Relaxed structures: I4/mmm Ba2HfS4(001) on F-43m GaAs(100)

5 cells of Ba2HfS4(001) on 8 of GaAs(100), with [120] along [001]; the film is strained by +2.7% and +2.7% in the plane and −1.2% along its normal. The learned potential PET-MAD placed the film on the substrate, for up to three pairs of terminations. DFT then relaxed up to 6 Å on each side of the interface, with the rest of the substrate held and the rest of the film rigid, and the same atoms of each slab alone.

The strained slab of I4/mmm Ba2HfS4(001) alone (30 Ba, 15 Hf and 60 S atoms), relaxed in r2SCAN+rVV10:
105
Lattice="7.9899 7.9899 0 -7.9899 7.9899 0 0 0 34.56" pbc="T T F"
S 1.592 4.725 6.972
S -3.195 6.351 6.972
S 3.195 9.538 6.972
S -1.589 11.115 6.972
S -0.009 15.941 6.972
Ba -1.605 3.138 7.405
Ba 4.774 6.351 7.405
Ba -0.035 7.95 7.404
Ba -4.816 9.536 7.404
Ba 1.582 12.721 7.405
S 0.789 2.344 9.511
Hf 1.583 4.742 9.466
S -0.81 5.541 9.502
Hf -3.21 6.34 9.467
S -5.606 7.134 9.5
S 2.383 7.14 9.497
S -2.413 8.739 9.511
S 5.581 8.735 9.506
Hf 3.182 9.536 9.468
S 0.789 10.335 9.508
Hf -1.613 11.134 9.468
S -4.004 11.936 9.499
S 3.985 11.933 9.5
S -0.812 13.531 9.495
Hf -0.013 15.928 9.468
Ba -1.607 3.144 11.689
Ba 4.785 6.34 11.689
Ba -0.009 7.938 11.689
Ba -4.803 9.536 11.689
Ba 1.589 12.732 11.689
S 1.59 4.742 12.038
S -3.204 6.34 12.038
S 3.188 9.536 12.038
S -1.606 11.134 12.038
S -0.008 15.928 12.038
S -1.606 3.143 14.75
S 4.785 6.339 14.75
S -0.008 7.937 14.75
S -4.802 9.535 14.75
S 1.59 12.731 14.75
Ba 1.588 4.74 15.098
Ba -3.206 6.338 15.098
Ba 3.186 9.534 15.098
Ba -1.608 11.132 15.098
Ba -0.01 15.926 15.098
S 0.789 2.343 17.281
Hf -1.608 3.144 17.28
S -0.807 5.541 17.278
Hf 4.784 6.34 17.28
S -5.601 7.139 17.278
S 2.387 7.137 17.281
Hf -0.01 7.938 17.28
S -2.407 8.735 17.281
S 5.585 8.737 17.278
Hf -4.804 9.536 17.28
S 0.791 10.335 17.278
S -4.003 11.933 17.278
S 3.985 11.931 17.281
Hf 1.588 12.732 17.28
S -0.809 13.529 17.281
Ba 1.589 4.742 19.462
Ba -3.205 6.34 19.462
Ba 3.187 9.536 19.462
Ba -1.607 11.134 19.462
Ba -0.009 15.928 19.462
S -1.606 3.144 19.81
S 4.785 6.34 19.81
S -0.008 7.938 19.81
S -4.802 9.536 19.81
S 1.59 12.732 19.81
S 1.59 4.741 22.522
S -3.204 6.339 22.522
S 3.188 9.535 22.522
S -1.606 11.133 22.522
S -0.008 15.927 22.522
Ba -1.608 3.142 22.871
Ba 4.784 6.338 22.871
Ba -0.01 7.936 22.871
Ba -4.804 9.534 22.871
Ba 1.588 12.73 22.871
S 0.794 2.343 25.051
Hf 1.587 4.741 25.093
S -0.806 5.541 25.052
Hf -3.207 6.339 25.093
S -5.6 7.139 25.052
S 2.392 7.137 25.051
S -2.402 8.735 25.051
S 5.586 8.737 25.052
Hf 3.185 9.535 25.093
S 0.792 10.335 25.052
Hf -1.609 11.133 25.093
S -4.002 11.933 25.052
S 3.99 11.931 25.051
S -0.804 13.528 25.051
Hf -0.011 15.927 25.093
Ba -1.603 3.147 27.126
Ba 4.789 6.343 27.126
Ba -0.005 7.941 27.126
Ba -4.799 9.539 27.126
Ba 1.593 12.735 27.126
S 1.588 4.734 27.581
S -3.206 6.333 27.581
S 3.186 9.528 27.581
S -1.608 11.126 27.581
S -0.01 15.92 27.581

The interface (64 As, 30 Ba, 64 Ga, 15 Hf and 60 S atoms), relaxed in r2SCAN+rVV10:
233
Lattice="7.9899 7.9899 0 -7.9899 7.9899 0 0 0 60.48" pbc="T T F"
As 0.002 5.972 7.304
As -3.993 9.967 7.304
As 3.997 9.967 7.304
As 0.002 13.962 7.304
Ga -1.498 5.989 9.09
Ga 1.494 5.989 9.096
Ga -5.493 9.984 9.09
Ga -2.501 9.984 9.096
Ga 2.497 9.984 9.09
Ga 5.489 9.984 9.096
Ga -1.498 13.979 9.09
Ga 1.494 13.979 9.096
As -1.999 3.994 10.416
As 1.998 3.991 10.417
As -5.993 7.989 10.416
As -1.997 7.986 10.417
As 1.996 7.989 10.416
As 5.993 7.986 10.417
As -1.998 11.984 10.416
As 1.998 11.981 10.417
Ga 0 0.022 11.849
Ga -3.995 4.017 11.849
Ga -0.001 3.974 11.848
Ga 3.995 4.017 11.849
Ga -3.996 7.969 11.848
Ga 0 8.012 11.849
Ga 3.994 7.969 11.848
Ga -0.001 11.964 11.848
As 0 1.998 13.264
As -3.995 5.992 13.264
As 0 5.992 13.264
As 3.995 5.992 13.264
As -3.995 9.987 13.264
As 0 9.987 13.264
As 3.995 9.987 13.264
As 0 13.982 13.264
Ga -1.998 1.998 14.676
Ga 1.997 1.997 14.676
Ga -5.992 5.992 14.676
Ga -1.998 5.992 14.676
Ga 1.998 5.992 14.676
Ga 5.992 5.992 14.676
Ga -1.997 9.987 14.676
Ga 1.998 9.987 14.676
As -1.998 3.995 16.089
As 1.998 3.995 16.089
As -5.992 7.99 16.089
As -1.998 7.99 16.089
As 1.997 7.99 16.089
As 5.992 7.99 16.089
As -1.998 11.985 16.089
As 1.997 11.985 16.089
Ga 0 0 17.501
Ga -3.995 3.995 17.501
Ga 0 3.995 17.501
Ga 3.995 3.995 17.501
Ga -3.995 7.99 17.501
Ga 0 7.99 17.501
Ga 3.995 7.99 17.501
Ga 0 11.985 17.501
As 0 1.998 18.914
As -3.995 5.992 18.914
As 0 5.992 18.914
As 3.995 5.992 18.914
As -3.995 9.987 18.914
As 0 9.987 18.914
As 3.995 9.987 18.914
As 0 13.982 18.914
Ga -1.998 1.998 20.326
Ga 1.997 1.997 20.326
Ga -5.992 5.992 20.326
Ga -1.998 5.992 20.326
Ga 1.998 5.992 20.326
Ga 5.992 5.992 20.326
Ga -1.997 9.987 20.326
Ga 1.998 9.987 20.326
As -1.998 3.995 21.739
As 1.998 3.995 21.739
As -5.992 7.99 21.739
As -1.998 7.99 21.739
As 1.997 7.99 21.739
As 5.992 7.99 21.739
As -1.998 11.985 21.739
As 1.997 11.985 21.739
Ga 0 0 23.151
Ga -3.995 3.995 23.151
Ga 0 3.995 23.151
Ga 3.995 3.995 23.151
Ga -3.995 7.99 23.151
Ga 0 7.99 23.151
Ga 3.995 7.99 23.151
Ga 0 11.985 23.151
As -0.012 5.992 24.538
As 0.009 13.982 24.53
As 0.027 2.005 24.578
As -3.981 6.004 24.6
As 3.972 5.983 24.555
As -4.021 9.972 24.552
As 0.039 9.973 24.583
As 3.984 10.001 24.568
Ga -1.999 2.061 25.948
Ga -2.013 9.927 25.918
Ga -1.986 13.957 25.905
Ga -1.952 6.009 26.019
Ga 1.957 5.979 25.953
Ga -5.97 9.958 26.039
Ga 1.972 13.994 25.988
Ga 2.038 9.999 26.062
As 5.95 8.002 27.25
As -2.05 11.923 27.272
As -2.003 4.028 27.447
As 1.957 4.002 27.438
As 1.995 7.927 27.436
As 1.937 12.045 27.449
As -6.043 7.955 27.491
As -2.014 8.005 27.462
Ga 4.01 4.452 28.644
Ga -4.035 4.718 28.648
Ga -0.145 0.395 28.69
Ga -4.018 7.211 28.663
Ga 4.053 7.495 28.662
Ga 0.001 8.598 28.689
Ga -0.118 11.446 28.662
Ga -0.037 3.457 28.765
As 4.926 5.956 30.196
As 0.682 10.01 30.429
As -0.371 1.888 30.49
As -3.599 5.976 30.827
S -5.259 6.107 32.366
S 0.408 4.588 32.534
S -3.117 10.793 32.537
S 6.502 7.431 32.591
S 2.07 8.739 32.602
Ba -1.041 7.589 32.785
Ba 4.987 10.353 32.761
Ba -0.195 12.466 32.767
Ba -6.091 9.277 32.857
Ba 3.342 5.85 33.041
S -2.268 5.079 34.787
S -0.603 1.937 34.943
S -0.567 9.956 34.926
S 2.594 11.517 34.899
Hf 0.182 4.346 34.982
S -3.724 8.252 34.954
Hf -3.009 10.692 35.008
S 1.015 14.71 35.025
S 2.569 3.478 35.149
Hf -4.603 5.904 35.104
Hf 6.587 7.519 35.052
Hf 1.815 9.121 35.059
S -2.205 13.093 35.14
S 0.938 6.745 35.219
S 4.218 8.329 35.182
Ba 3.393 5.912 37.224
Ba -1.401 7.51 37.224
Ba -6.195 9.108 37.224
Ba 4.991 10.706 37.224
Ba 0.197 12.304 37.224
S 0.198 4.314 37.572
S -4.596 5.912 37.572
S 6.59 7.51 37.572
S 1.796 9.108 37.572
S -2.998 10.706 37.572
S 3.394 5.911 40.285
S -1.4 7.509 40.285
S -6.194 9.107 40.285
S 4.992 10.705 40.285
S 0.198 12.303 40.285
Ba 0.197 4.312 40.633
Ba -4.597 5.91 40.633
Ba 6.589 7.508 40.633
Ba 1.795 9.106 40.633
Ba -2.999 10.704 40.633
S -0.602 1.915 42.815
S 2.595 3.515 42.813
S -2.199 5.113 42.813
Hf 3.392 5.912 42.815
S 0.996 6.709 42.815
Hf -1.402 7.51 42.815
S -3.798 8.307 42.815
S 4.193 8.309 42.813
Hf -6.196 9.108 42.815
S -0.601 9.907 42.813
Hf 4.99 10.706 42.815
S 2.594 11.503 42.815
Hf 0.196 12.304 42.815
S -2.2 13.101 42.815
S 0.997 14.701 42.813
Ba 0.197 4.314 44.996
Ba -4.597 5.912 44.996
Ba 6.589 7.51 44.996
Ba 1.795 9.108 44.996
Ba -2.999 10.706 44.996
S 3.394 5.912 45.345
S -1.4 7.51 45.345
S -6.194 9.108 45.345
S 4.992 10.706 45.345
S 0.198 12.304 45.345
S 0.198 4.313 48.057
S -4.596 5.911 48.057
S 6.59 7.509 48.057
S 1.796 9.107 48.057
S -2.998 10.705 48.057
Ba 3.393 5.91 48.405
Ba -1.401 7.508 48.405
Ba -6.195 9.106 48.405
Ba 4.991 10.704 48.405
Ba 0.197 12.302 48.405
S -0.597 1.915 50.586
S 2.596 3.515 50.587
Hf 0.196 4.313 50.627
S -2.198 5.113 50.587
Hf -4.598 5.911 50.627
S 1.001 6.709 50.586
Hf 6.588 7.509 50.627
S -3.793 8.307 50.586
S 4.194 8.309 50.587
Hf 1.793 9.107 50.627
S -0.6 9.907 50.587
Hf -3 10.705 50.627
S 2.599 11.503 50.586
S -2.195 13.101 50.586
S 0.998 14.701 50.587
Ba 3.398 5.915 52.661
Ba -1.396 7.513 52.661
Ba -6.19 9.111 52.661
Ba 4.996 10.709 52.661
Ba 0.202 12.307 52.661
S 0.196 4.307 53.116
S -4.598 5.905 53.116
S 6.588 7.503 53.116
S 1.794 9.101 53.116
S -3 10.699 53.116
